Relaxed structures from a DFT study of an O vacancy holding one H in amorphous In-Zn oxide (In:Zn = 1:3)

They can include metastable forms and reference structures, such as a clean host or a free molecule. Learned potentials proposed many of the starting structures, and made any amorphous part.

A periodic cell (HIn18O80Zn54, charge +1), relaxed in r2SCAN:
153
Lattice="12.3963 0 0 0 12.3963 0 0 0 12.3963" pbc="T T T"
Zn 5.509 1.989 0.111
O 2.607 4.525 0.133
In 10.125 6.782 0.125
O 10.41 2.13 0.235
O 1.785 7.232 0.191
O 11.113 8.699 0.161
O 1.579 1.48 0.363
Zn 7.244 4.419 0.408
O 9.102 5.003 0.525
Zn 5.203 11.256 0.471
Zn 7.185 8.757 0.758
Zn 3.349 8.171 0.933
Zn 0.649 5.696 0.996
Zn 8.671 2.146 1.141
O 1.236 10.22 1.109
Zn 12.248 2.015 1.211
O 4.693 6.675 1.241
O 4.66 0.64 1.345
O 5.684 3.688 1.351
Zn 12.23 11.512 1.406
O 8.744 8.012 1.516
O 6.567 10.358 1.588
Zn 2.777 0.933 1.837
O 12.066 3.859 1.784
In 3.82 4.715 1.774
In 8.441 11.141 1.907
O 11.393 6.584 2.004
Zn 10.562 8.894 2.055
O 7.915 0.676 2.188
In 10.2 4.617 2.324
O 10.463 10.869 2.282
O 1.92 5.45 2.623
O 12.115 0.627 2.671
O 8.577 3.346 2.746
Zn 5.945 0.621 2.776
O 3.38 8.488 2.843
Zn 2.024 9.941 2.928
O 6.847 6.02 3.045
O 2.291 2.376 3.212
Zn 0.949 3.874 3.277
In 5.221 7.4 3.289
O 2.329 11.892 3.279
In 6.458 4.008 3.464
In 8.368 7.323 3.618
Zn 8.416 1.718 3.844
O 4.407 4.407 3.778
O 10.097 8.531 3.908
Zn 10.806 12.046 3.856
In 2.242 6.933 4.043
O 0.844 8.551 3.997
O 6.5 2.012 4.07
O 9.851 5.657 4.089
In 11.565 7.017 4.194
O 6.712 8.53 4.198
In 1.06 1.008 4.285
O 5.584 11.803 4.274
Zn 3.537 2.982 4.669
Zn 3.703 11.659 4.666
O 9.895 1.075 4.829
O 12.389 2.949 4.791
Zn 6.681 10.349 4.76
O 8.56 11.005 4.763
O 4.055 6.9 5.005
O 0.693 5.909 5.191
O 11.813 10.958 5.315
O 3.96 1.205 5.458
Zn 8.547 5.063 5.493
Zn 5.869 0.919 5.612
In 10.066 9.786 5.625
O 2.936 10.146 5.579
O 6.644 4.406 5.693
Zn 10.752 2.535 5.776
O 8.4 6.939 5.837
In 0.942 9.507 5.934
Zn 8.682 0.089 6.107
Zn 0.808 4.112 6.136
Zn 5.056 5.463 6.153
O 11.469 8.025 6.243
O 1.191 0.643 6.316
O 2.646 3.524 6.415
O 9.305 3.675 6.535
In 3.949 8.692 6.643
O 5.91 9.873 6.624
O 7.268 1.121 6.866
In 7.071 8.123 6.886
Zn 7.392 3.06 6.973
Zn 0.383 6.677 7.13
Zn 9.885 7.232 7.107
Zn 12.202 11.962 7.125
In 2.932 1.383 7.228
O 5.225 7.175 7.166
O 1.97 7.93 7.155
O 9.001 9.017 7.302
O 10.033 11.713 7.337
O 11.157 2.241 7.732
O 12.345 4.826 7.81
O 0.99 10.444 7.925
Zn 10.506 4.12 8.05
H 9.858 6.051 8.2
Zn 2.813 4.229 8.268
O 4.67 4.738 8.26
Zn 5.577 10.871 8.277
O 4.203 12.381 8.329
Zn 10.346 0.749 8.649
Zn 9.092 10.522 8.553
Zn 0.342 2.216 8.8
Zn 2.675 11.098 8.842
O 2.269 2.331 8.947
O 7.198 3.631 8.877
O 7.134 7.112 8.855
Zn 1.491 8.582 8.943
O 4.03 9.614 8.853
Zn 5.14 6.515 8.96
O 12.372 7.304 9.089
O 12.184 0.201 9.188
O 7.306 10.403 9.357
Zn 10.751 7.979 9.686
Zn 12.295 10.73 9.692
Zn 5.427 3.82 9.809
Zn 0.196 5.498 9.829
In 8.211 5.577 9.75
O 10.51 9.893 9.776
O 2.028 4.909 9.898
O 9.02 0.628 10.05
O 9.734 4.05 9.954
Zn 7.618 8.559 10.084
Zn 4.25 0.63 10.227
In 8.278 2.522 10.211
O 4.191 7.046 10.539
O 9.204 7.319 10.641
Zn 4.533 9.007 10.634
O 1.206 9.555 10.597
O 2.469 12.136 10.572
O 0.167 2.639 10.734
Zn 7.474 11.718 10.822
O 4.412 2.53 10.886
Zn 0.7 0.625 11.079
O 6.563 5.158 11.071
In 2.261 3.025 11.152
Zn 2.675 6.101 11.272
O 5.747 12.326 11.286
Zn 11.057 3.711 11.529
O 6.349 8.416 11.519
O 11.772 5.544 11.65
Zn 10.107 0.459 11.731
Zn 10.364 10.22 11.688
Zn 5.59 6.611 11.909
Zn 2.294 10.749 11.894
O 11.724 11.791 11.903
O 7.426 2.464 12.065
O 8.838 11.291 12.184
Zn 0.615 8.685 12.283
O 3.945 9.803 12.321

A periodic cell (HIn18O80Zn54, charge +1), relaxed in HSE06:
153
Lattice="12.3963 0 0 0 12.3963 0 0 0 12.3963" pbc="T T T"
Zn 5.497 2.028 0.117
O 2.638 4.511 0.138
In 10.123 6.778 0.133
O 10.417 2.131 0.226
O 1.783 7.228 0.195
O 11.109 8.688 0.171
O 1.576 1.487 0.374
Zn 7.25 4.43 0.422
Zn 5.192 11.29 0.41
O 9.112 5.008 0.553
Zn 3.35 8.166 0.936
Zn 7.143 8.773 0.856
Zn 0.636 5.716 1.018
Zn 8.688 2.181 1.147
O 1.229 10.215 1.114
Zn 12.242 2.013 1.234
O 4.7 6.668 1.249
O 4.669 0.657 1.333
O 5.681 3.709 1.357
Zn 12.226 11.509 1.416
O 8.741 7.98 1.499
O 6.595 10.465 1.509
Zn 2.786 0.939 1.846
O 12.042 3.858 1.808
In 3.821 4.726 1.78
In 8.464 11.203 1.78
O 11.387 6.578 2.02
Zn 10.518 8.894 2.057
O 7.941 0.696 2.182
O 10.432 10.869 2.272
In 10.194 4.638 2.351
O 1.926 5.453 2.625
O 12.104 0.609 2.695
Zn 5.965 0.574 2.767
O 8.587 3.36 2.76
O 3.362 8.461 2.845
Zn 2.029 9.933 2.924
O 6.835 5.993 3.107
O 2.275 2.369 3.223
Zn 0.942 3.877 3.28
In 5.208 7.374 3.282
O 2.329 11.889 3.287
In 6.434 3.991 3.467
In 8.351 7.332 3.599
Zn 8.415 1.728 3.843
O 4.391 4.396 3.77
O 10.089 8.52 3.912
O 6.717 8.625 3.863
Zn 10.779 12.021 3.875
O 6.493 2.004 4.044
In 2.241 6.929 4.045
O 0.85 8.542 4.019
O 9.833 5.687 4.102
In 11.564 7.022 4.19
In 1.055 1.008 4.282
O 5.594 11.789 4.284
Zn 3.522 2.975 4.676
Zn 6.703 10.317 4.737
Zn 3.709 11.659 4.669
O 9.878 1.065 4.839
O 12.384 2.942 4.797
O 8.569 10.967 4.861
O 4.059 6.909 5.005
O 0.694 5.902 5.165
O 11.799 10.913 5.331
O 3.958 1.202 5.467
Zn 8.501 5.088 5.481
Zn 5.873 0.923 5.591
In 10.067 9.741 5.641
O 2.952 10.132 5.586
O 6.631 4.381 5.696
Zn 10.738 2.534 5.771
O 8.3 6.984 5.817
In 0.963 9.512 5.929
Zn 8.69 0.073 6.14
Zn 0.8 4.11 6.135
Zn 5.082 5.471 6.168
O 11.448 7.976 6.226
O 1.189 0.619 6.297
O 2.632 3.508 6.422
O 9.305 3.709 6.521
In 3.955 8.666 6.623
O 5.927 9.821 6.598
O 7.267 1.128 6.853
Zn 7.413 3.059 6.988
Zn 9.856 7.18 7.046
In 7.089 8.134 7.03
Zn 0.379 6.675 7.114
O 1.967 7.934 7.136
Zn 12.195 11.949 7.122
In 2.913 1.371 7.214
O 5.234 7.175 7.178
O 9.04 8.98 7.343
O 10.055 11.72 7.368
O 11.166 2.257 7.727
O 12.344 4.835 7.804
O 0.997 10.437 7.92
Zn 10.504 4.124 8.044
H 9.795 6.039 8.2
Zn 2.818 4.201 8.28
O 4.665 4.735 8.277
Zn 5.57 10.852 8.25
O 4.191 12.373 8.304
Zn 10.357 0.771 8.645
Zn 9.125 10.507 8.562
Zn 0.345 2.213 8.812
Zn 2.693 11.084 8.843
O 2.279 2.311 8.942
O 7.214 3.641 8.894
O 7.111 7.119 8.922
Zn 1.464 8.578 8.926
O 4.052 9.604 8.85
Zn 5.109 6.508 8.97
O 12.362 7.298 9.078
O 12.191 0.211 9.194
O 7.323 10.377 9.338
Zn 10.752 7.983 9.69
Zn 12.313 10.741 9.685
Zn 5.44 3.822 9.816
Zn 0.203 5.504 9.827
In 8.215 5.584 9.764
O 10.539 9.892 9.784
O 2.028 4.899 9.911
O 9.018 0.682 10.031
O 9.735 4.067 9.964
Zn 4.24 0.643 10.2
In 8.286 2.559 10.24
Zn 7.627 8.56 10.16
O 4.188 7.048 10.558
O 9.216 7.309 10.649
Zn 4.54 9.003 10.645
O 1.202 9.545 10.592
O 2.472 12.124 10.572
O 0.186 2.648 10.74
Zn 7.483 11.742 10.764
O 4.401 2.536 10.883
Zn 0.723 0.632 11.087
O 6.581 5.164 11.084
In 2.262 3.034 11.159
O 5.75 12.326 11.222
Zn 2.68 6.087 11.291
Zn 11.071 3.72 11.541
O 6.353 8.422 11.578
Zn 10.139 0.48 11.683
O 11.773 5.555 11.658
Zn 10.409 10.226 11.688
Zn 5.598 6.619 11.909
Zn 2.285 10.729 11.886
O 11.741 11.802 11.91
O 7.428 2.478 12.075
O 8.872 11.317 12.107
Zn 0.612 8.681 12.288
O 3.939 9.805 12.321

A periodic cell (In18O81Zn54), relaxed in r2SCAN:
153
Lattice="12.3963 0 0 0 12.3963 0 0 0 12.3963" pbc="T T T"
Zn 5.5 2.048 0.127
O 10.421 2.1 0.249
O 2.582 4.522 0.159
In 10.132 6.806 0.161
O 1.773 7.249 0.202
O 11.134 8.725 0.227
O 1.576 1.474 0.358
Zn 7.261 4.449 0.404
Zn 5.18 11.307 0.411
O 9.108 5.025 0.594
Zn 3.342 8.196 0.921
Zn 7.128 8.791 0.879
Zn 0.642 5.698 1
O 1.233 10.252 1.105
Zn 12.251 2.026 1.203
Zn 8.694 2.192 1.157
O 4.677 6.681 1.23
O 4.662 0.677 1.329
O 5.687 3.727 1.352
Zn 12.209 11.529 1.379
O 8.743 8.049 1.529
O 6.558 10.49 1.528
Zn 2.776 0.945 1.833
O 12.057 3.86 1.804
In 3.814 4.728 1.78
In 8.452 11.187 1.833
O 11.399 6.569 2.033
Zn 10.537 8.956 2.074
O 7.936 0.709 2.188
O 10.452 10.925 2.291
In 10.207 4.644 2.382
O 1.918 5.469 2.634
O 12.126 0.641 2.666
Zn 5.963 0.592 2.758
O 8.591 3.361 2.787
O 3.365 8.498 2.833
Zn 2.021 9.962 2.915
O 6.845 6.018 3.065
O 2.293 2.391 3.211
Zn 0.951 3.887 3.279
In 5.211 7.396 3.26
O 2.337 11.911 3.275
In 6.457 4.014 3.472
In 8.352 7.36 3.606
O 4.403 4.425 3.776
O 6.714 8.668 3.846
Zn 8.411 1.726 3.864
O 10.099 8.566 3.92
Zn 10.798 12.107 3.851
In 2.247 6.957 4.047
O 0.852 8.582 3.988
O 6.488 2.012 4.053
O 9.843 5.715 4.141
In 11.583 7.057 4.185
In 1.061 1.022 4.284
O 5.59 11.808 4.277
Zn 3.547 2.991 4.666
Zn 6.696 10.339 4.747
Zn 3.711 11.672 4.659
O 12.385 2.965 4.792
O 8.549 11.052 4.777
O 9.899 1.111 4.856
O 4.073 6.933 5.002
O 0.702 5.936 5.193
O 11.831 11.005 5.308
O 3.958 1.212 5.453
Zn 8.502 5.115 5.526
Zn 5.87 0.928 5.601
In 10.074 9.858 5.607
O 2.94 10.165 5.574
O 6.619 4.397 5.703
Zn 10.744 2.592 5.804
O 8.237 7.005 5.791
In 0.944 9.526 5.935
Zn 8.682 0.114 6.131
Zn 0.831 4.128 6.119
Zn 5.068 5.479 6.186
O 11.511 8.066 6.221
O 1.187 0.677 6.316
O 2.672 3.538 6.409
O 9.291 3.716 6.524
In 3.956 8.694 6.612
O 5.912 9.865 6.596
O 7.255 1.132 6.87
Zn 9.857 7.272 6.897
Zn 7.409 3.07 6.987
O 1.988 7.953 7.142
In 7.077 8.164 7.077
Zn 12.209 11.994 7.137
In 2.932 1.406 7.224
Zn 0.393 6.683 7.161
O 5.223 7.186 7.185
O 8.999 9.071 7.247
O 10.04 11.739 7.352
O 11.124 2.315 7.763
O 0.06 4.797 7.822
O 1.003 10.466 7.918
Zn 10.499 4.246 8.086
O 4.205 0.001 8.311
Zn 2.783 4.251 8.273
O 4.64 4.771 8.274
Zn 5.577 10.88 8.266
O 9.857 6.14 8.389
Zn 10.338 0.801 8.65
Zn 9.128 10.507 8.563
Zn 0.323 2.301 8.795
Zn 2.681 11.11 8.848
O 2.257 2.345 8.943
O 7.178 3.631 8.873
Zn 1.509 8.594 8.947
O 4.05 9.635 8.861
Zn 5.103 6.543 8.99
O 7.056 7.196 8.981
O 0.044 7.313 9.107
O 12.165 0.2 9.177
O 7.317 10.388 9.34
Zn 10.639 7.762 9.525
In 8.269 5.626 9.73
O 10.533 9.762 9.721
Zn 12.263 10.698 9.654
Zn 5.433 3.86 9.811
O 2.04 4.904 9.937
Zn 0.21 5.519 9.851
O 9.003 0.634 10.042
O 9.71 3.978 10.055
Zn 4.251 0.67 10.203
In 8.237 2.526 10.227
Zn 7.629 8.598 10.23
O 4.17 7.075 10.573
O 1.225 9.593 10.592
O 2.476 12.171 10.559
O 0.168 2.639 10.744
Zn 4.533 9.034 10.652
O 9.151 7.384 10.776
Zn 7.481 11.729 10.786
O 4.41 2.559 10.888
Zn 0.682 0.628 11.039
O 6.583 5.174 11.067
In 2.257 3.026 11.162
O 5.75 12.338 11.224
Zn 2.67 6.106 11.302
Zn 11.038 3.709 11.535
O 6.307 8.46 11.616
Zn 10.368 10.148 11.611
Zn 10.113 0.448 11.707
O 11.771 5.547 11.671
Zn 5.61 6.623 11.906
Zn 2.275 10.795 11.89
O 11.721 11.769 11.867
O 7.418 2.472 12.098
O 8.864 11.26 12.124
Zn 0.617 8.71 12.261
O 3.919 9.842 12.323

A periodic cell (HIn18O80Zn54, charge -1), relaxed in r2SCAN:
153
Lattice="12.3963 0 0 0 12.3963 0 0 0 12.3963" pbc="T T T"
Zn 5.535 2.029 0.094
O 2.551 4.531 0.143
In 10.078 6.889 0.104
O 10.458 2.158 0.194
O 11.162 8.738 0.245
Zn 7.272 4.454 0.312
O 1.791 7.261 0.263
Zn 5.154 11.35 0.326
O 1.581 1.506 0.356
O 9.079 5.111 0.573
Zn 3.411 8.178 0.933
Zn 8.741 2.183 1.13
Zn 0.594 5.755 1.053
O 1.261 10.267 1.087
Zn 12.253 2.053 1.206
O 4.706 6.624 1.242
O 4.671 0.687 1.315
O 5.705 3.739 1.28
Zn 6.891 8.868 1.348
Zn 12.254 11.552 1.398
O 6.575 10.79 1.546
O 8.746 8.162 1.557
In 3.797 4.692 1.733
In 8.59 11.148 1.662
Zn 2.803 0.958 1.824
O 12.023 3.892 1.813
O 11.367 6.641 2.091
O 8.116 0.656 2.157
Zn 10.62 8.848 2.158
O 10.529 10.847 2.295
In 10.17 4.71 2.351
O 1.904 5.448 2.646
Zn 6.088 0.338 2.653
O 12.11 0.653 2.673
O 8.611 3.348 2.756
O 3.398 8.454 2.846
Zn 2.04 9.925 2.888
O 2.279 2.387 3.2
O 6.877 5.958 3.197
Zn 0.923 3.876 3.28
In 5.169 7.203 3.321
O 2.345 11.886 3.273
In 6.454 3.92 3.4
O 6.638 8.693 3.445
In 8.353 7.395 3.622
O 4.415 4.407 3.703
Zn 8.441 1.689 3.823
O 6.503 1.905 3.913
O 0.867 8.589 3.94
Zn 10.835 11.989 3.889
In 2.207 6.954 4.043
O 10.09 8.555 4.026
O 9.754 5.723 4.123
In 1.064 1.002 4.274
In 11.512 7.045 4.344
O 5.602 11.709 4.269
Zn 3.539 3.008 4.641
Zn 6.687 10.204 4.718
Zn 3.719 11.643 4.651
O 9.862 0.988 4.846
O 12.372 2.96 4.794
O 8.533 10.756 5.04
O 4.019 6.874 5.056
O 0.682 5.938 5.243
O 11.854 11.043 5.349
O 3.976 1.226 5.416
Zn 5.883 0.89 5.492
Zn 8.382 5.101 5.451
O 3.003 10.128 5.617
Zn 10.694 2.527 5.713
O 6.563 4.283 5.676
O 8.103 7.049 5.824
In 1.001 9.539 5.915
In 10.162 9.709 5.856
Zn 0.8 4.12 6.138
Zn 8.655 12.371 6.124
O 11.707 8.284 6.248
O 1.258 0.689 6.298
Zn 5.095 5.412 6.275
O 2.671 3.573 6.385
O 9.232 3.666 6.439
H 10.767 5.944 6.642
O 5.952 9.807 6.591
In 3.967 8.616 6.668
O 7.235 1.025 6.796
Zn 7.39 2.958 6.952
Zn 12.295 12.006 7.133
In 2.977 1.449 7.207
Zn 0.229 6.691 7.152
Zn 9.518 6.704 7.243
O 5.291 7.133 7.193
O 2.015 7.888 7.231
In 7.116 8.207 7.279
O 10.023 11.626 7.366
O 11.121 2.237 7.648
O 9.222 8.745 7.632
O 0.047 4.659 7.926
O 1.074 10.48 7.932
Zn 10.456 4.141 7.975
Zn 5.61 10.912 8.231
O 4.223 0.021 8.29
Zn 2.735 4.306 8.264
O 4.601 4.801 8.296
Zn 10.362 0.749 8.584
Zn 9.093 10.525 8.642
Zn 0.304 2.419 8.737
O 7.057 3.379 8.818
Zn 2.75 11.083 8.824
O 2.268 2.392 8.916
Zn 1.397 8.556 8.932
O 4.148 9.652 8.886
Zn 5.019 6.577 9.029
O 12.226 7.303 9.045
O 12.213 0.26 9.142
O 6.812 7.506 9.237
Zn 10.522 8.097 9.331
O 7.306 10.468 9.374
In 8.231 5.831 9.509
Zn 12.37 10.789 9.667
Zn 5.437 3.835 9.778
O 10.604 9.989 9.767
O 9.829 4.057 9.919
O 2.01 4.995 9.93
Zn 0.155 5.565 9.878
O 9.044 0.728 9.996
Zn 4.252 0.712 10.167
In 8.324 2.658 10.207
Zn 7.596 8.75 10.51
O 2.497 12.161 10.541
O 1.224 9.543 10.585
O 0.191 2.674 10.703
O 4.189 7.096 10.673
O 9.19 7.524 10.681
Zn 4.601 9.03 10.681
Zn 7.515 11.898 10.735
O 4.39 2.582 10.89
Zn 0.733 0.685 11.018
O 6.651 5.205 10.96
In 2.263 3.068 11.123
O 5.771 0.044 11.207
Zn 2.659 6.137 11.334
Zn 11.075 3.755 11.494
Zn 10.192 0.516 11.611
O 11.758 5.599 11.711
Zn 10.48 10.204 11.663
Zn 5.709 6.638 11.919
O 6.332 8.51 11.929
Zn 2.282 10.785 11.866
O 11.785 11.837 11.885
O 8.93 11.324 12.01
O 7.475 2.491 12.068
Zn 0.637 8.705 12.288
O 3.929 9.856 12.324

A periodic cell (HIn18O80Zn54, charge -1), relaxed in HSE06:
153
Lattice="12.3963 0 0 0 12.3963 0 0 0 12.3963" pbc="T T T"
Zn 5.529 2.051 0.092
O 2.598 4.523 0.149
In 10.081 6.878 0.109
O 10.462 2.154 0.207
O 11.146 8.731 0.248
Zn 7.277 4.465 0.298
O 1.791 7.26 0.259
Zn 5.178 11.353 0.326
O 1.581 1.512 0.369
O 9.095 5.104 0.58
Zn 3.411 8.177 0.936
Zn 8.739 2.223 1.129
Zn 0.59 5.771 1.068
O 1.254 10.257 1.096
Zn 12.251 2.05 1.226
O 4.723 6.637 1.248
O 4.678 0.694 1.309
O 5.713 3.761 1.283
Zn 6.933 8.866 1.336
Zn 12.247 11.542 1.401
O 6.606 10.779 1.537
O 8.746 8.093 1.561
In 8.585 11.22 1.628
In 3.817 4.718 1.74
Zn 2.807 0.959 1.833
O 12.015 3.89 1.832
O 8.09 0.694 2.146
O 11.371 6.632 2.098
Zn 10.567 8.858 2.149
O 10.489 10.855 2.285
In 10.175 4.718 2.357
O 1.917 5.452 2.644
Zn 6.073 0.365 2.662
O 12.118 0.634 2.688
O 8.611 3.372 2.763
O 3.396 8.449 2.846
Zn 2.038 9.921 2.896
O 2.271 2.377 3.213
O 6.854 5.963 3.227
Zn 0.929 3.878 3.28
In 5.17 7.23 3.322
O 2.346 11.886 3.281
In 6.442 3.932 3.402
O 6.651 8.688 3.443
In 8.347 7.376 3.628
O 4.408 4.384 3.697
Zn 8.434 1.712 3.817
O 6.495 1.926 3.913
Zn 10.836 11.981 3.894
In 2.209 6.949 4.041
O 10.083 8.536 4.021
O 0.876 8.575 3.954
O 9.755 5.727 4.119
In 1.07 1.004 4.274
In 11.516 7.043 4.328
O 5.598 11.708 4.259
Zn 3.533 2.994 4.649
Zn 6.691 10.209 4.712
Zn 3.714 11.638 4.665
O 9.855 0.991 4.829
O 12.377 2.951 4.798
O 4.018 6.88 5.039
O 8.537 10.737 5.068
O 0.677 5.933 5.216
O 11.838 11.006 5.346
O 3.969 1.214 5.434
Zn 5.877 0.89 5.481
Zn 8.388 5.09 5.453
O 2.99 10.112 5.619
Zn 10.697 2.514 5.718
O 6.568 4.28 5.678
O 8.097 7.043 5.828
In 10.159 9.683 5.838
In 0.993 9.52 5.92
Zn 0.798 4.118 6.136
Zn 8.68 12.366 6.123
O 11.697 8.266 6.234
O 1.25 0.665 6.287
Zn 5.112 5.416 6.285
O 2.663 3.554 6.393
O 9.238 3.662 6.448
H 10.758 5.914 6.629
O 5.941 9.795 6.586
In 3.955 8.61 6.66
O 7.245 1.017 6.761
Zn 7.398 2.947 6.955
Zn 0.221 6.681 7.144
Zn 12.277 11.989 7.127
In 2.954 1.436 7.203
Zn 9.528 6.73 7.225
O 5.281 7.145 7.184
O 2.008 7.892 7.219
In 7.109 8.207 7.261
O 10.05 11.65 7.375
O 9.216 8.752 7.613
O 11.141 2.243 7.65
O 0.057 4.678 7.919
O 1.06 10.471 7.932
Zn 10.465 4.137 7.98
Zn 5.598 10.9 8.225
O 4.203 0.019 8.285
Zn 2.739 4.287 8.276
O 4.597 4.814 8.302
Zn 10.369 0.766 8.597
Zn 9.113 10.52 8.619
Zn 0.312 2.393 8.759
O 7.014 3.277 8.823
Zn 2.744 11.082 8.828
O 2.276 2.379 8.915
Zn 1.372 8.561 8.92
O 4.14 9.649 8.886
Zn 5.027 6.587 9.023
O 12.221 7.301 9.045
O 12.218 0.267 9.155
O 6.819 7.522 9.213
Zn 10.531 8.103 9.363
O 7.321 10.483 9.356
In 8.249 5.874 9.515
Zn 12.369 10.799 9.674
Zn 5.433 3.825 9.765
O 10.604 9.994 9.772
O 9.838 4.042 9.924
O 2.011 4.984 9.946
Zn 0.163 5.564 9.877
O 9.048 0.765 10.002
Zn 4.244 0.707 10.167
In 8.32 2.684 10.21
Zn 7.59 8.768 10.49
O 1.213 9.539 10.587
O 2.491 12.15 10.55
O 0.21 2.679 10.719
O 4.192 7.097 10.671
O 9.189 7.533 10.699
Zn 4.59 9.032 10.684
Zn 7.522 11.924 10.7
O 4.377 2.581 10.89
O 6.673 5.224 10.945
Zn 0.746 0.687 11.037
In 2.265 3.077 11.137
O 5.771 0.034 11.193
Zn 2.674 6.126 11.345
Zn 11.077 3.753 11.502
Zn 10.201 0.528 11.602
O 11.757 5.601 11.715
Zn 10.481 10.211 11.667
Zn 5.713 6.66 11.907
O 6.343 8.523 11.919
Zn 2.28 10.761 11.865
O 11.785 11.839 11.891
O 8.933 11.339 11.993
O 7.475 2.508 12.061
Zn 0.627 8.701 12.296
O 3.934 9.86 12.329

A periodic cell (HIn18O80Zn54, charge +1), relaxed in r2SCAN:
153
Lattice="12.3963 0 0 0 12.3963 0 0 0 12.3963" pbc="T T T"
O 2.787 4.501 0.08
O 1.748 7.193 0.107
Zn 5.515 1.955 0.162
In 10.031 6.814 0.168
O 11.101 8.692 0.206
O 10.403 2.104 0.291
O 1.582 1.463 0.407
Zn 7.26 4.445 0.433
Zn 5.193 11.238 0.474
O 9.098 5.014 0.648
Zn 3.317 8.166 0.805
Zn 7.183 8.766 0.758
Zn 0.598 5.786 1.066
O 1.209 10.238 1.08
Zn 12.231 1.987 1.24
Zn 8.679 2.154 1.213
O 4.717 6.724 1.181
O 4.672 0.617 1.385
O 5.704 3.708 1.412
Zn 12.183 11.502 1.416
O 8.724 8.025 1.546
O 6.541 10.351 1.61
O 12.079 3.856 1.778
In 3.893 4.776 1.797
Zn 2.796 0.927 1.854
In 8.424 11.125 1.912
O 11.396 6.609 2.08
Zn 10.562 8.906 2.086
O 7.932 0.663 2.24
O 10.444 10.876 2.311
In 10.234 4.618 2.397
O 1.974 5.463 2.563
O 12.112 0.612 2.698
O 3.344 8.571 2.695
Zn 5.963 0.596 2.807
O 8.608 3.338 2.827
Zn 2.005 10.006 2.883
O 6.799 6.057 3.085
In 5.254 7.604 3.131
O 2.347 2.385 3.237
Zn 1.017 3.849 3.188
O 2.337 11.917 3.297
In 6.517 4.007 3.465
In 8.363 7.305 3.651
Zn 8.415 1.702 3.914
O 4.443 4.466 3.895
In 2.247 7.039 3.908
O 10.072 8.538 3.925
Zn 10.784 12.036 3.892
O 0.832 8.629 3.972
O 6.487 2.009 4.088
O 6.752 8.598 4.132
O 9.899 5.644 4.176
In 11.57 7.064 4.224
In 1.063 1.02 4.293
O 5.595 11.794 4.313
O 0.007 2.963 4.742
Zn 3.606 2.956 4.69
Zn 3.715 11.658 4.675
O 4.073 7.097 4.83
Zn 6.727 10.368 4.82
O 8.586 11.032 4.818
O 9.923 1.086 4.875
O 0.8 5.998 5.127
O 11.792 10.957 5.346
O 3.96 1.198 5.491
Zn 5.874 0.909 5.638
Zn 8.569 5.051 5.556
O 2.949 10.154 5.582
O 6.679 4.407 5.673
Zn 5.095 5.577 5.678
In 10.056 9.755 5.661
Zn 10.816 2.525 5.82
Zn 0.978 4.175 5.917
O 8.377 6.934 5.862
In 0.958 9.555 5.923
Zn 8.704 0.112 6.16
O 1.169 0.665 6.333
O 11.429 8.012 6.261
H 11.317 5.085 6.443
O 2.674 3.532 6.457
O 9.302 3.615 6.554
In 3.968 8.658 6.594
O 5.888 9.828 6.631
O 7.26 1.12 6.893
In 7.037 8.086 6.934
Zn 7.349 3.064 7.008
O 5.191 7.033 7.04
Zn 0.405 6.78 7.107
Zn 12.175 11.971 7.139
O 11.905 4.934 7.203
Zn 9.799 7.162 7.229
O 1.988 7.954 7.155
In 2.922 1.377 7.254
O 8.957 9.027 7.313
O 10.046 11.746 7.391
O 11.191 2.262 7.801
O 0.987 10.453 7.923
Zn 10.336 4.003 8.185
Zn 2.821 4.203 8.331
Zn 5.569 10.86 8.276
O 4.202 12.374 8.34
O 4.625 4.653 8.545
Zn 9.081 10.527 8.56
Zn 10.338 0.763 8.715
O 4.009 9.599 8.821
Zn 2.671 11.101 8.834
Zn 0.356 2.143 8.881
O 7.232 3.632 8.904
Zn 5.087 6.467 8.879
O 6.998 7.212 8.902
Zn 1.536 8.59 8.948
O 2.269 2.32 8.985
O 12.383 7.273 9.062
O 12.175 0.181 9.22
O 7.29 10.441 9.354
Zn 10.624 7.916 9.489
In 8.247 5.654 9.598
Zn 12.274 10.696 9.675
O 10.509 9.847 9.756
O 1.86 4.902 9.883
Zn 5.486 3.808 9.989
O 9.002 0.66 10.102
O 9.77 4.048 10.059
Zn 7.611 8.611 10.121
Zn 4.261 0.61 10.243
Zn 0.238 5.798 10.22
In 8.275 2.568 10.301
O 4.187 7.059 10.505
Zn 4.538 9.015 10.596
O 1.196 9.543 10.59
O 2.455 12.143 10.565
O 9.156 7.364 10.685
O 0.174 2.599 10.807
Zn 7.474 11.739 10.825
O 4.414 2.469 10.962
Zn 0.683 0.585 11.131
O 6.666 5.175 11.084
In 2.271 2.976 11.196
Zn 2.764 6.026 11.243
O 5.751 12.323 11.317
O 6.321 8.466 11.533
Zn 11.082 3.683 11.594
Zn 10.345 10.171 11.661
Zn 10.078 0.438 11.778
O 11.7 5.554 11.831
Zn 5.635 6.627 11.828
Zn 2.274 10.758 11.879
O 11.691 11.768 11.915
O 7.418 2.469 12.148
O 8.824 11.249 12.191
Zn 0.591 8.692 12.276
O 3.927 9.82 12.271
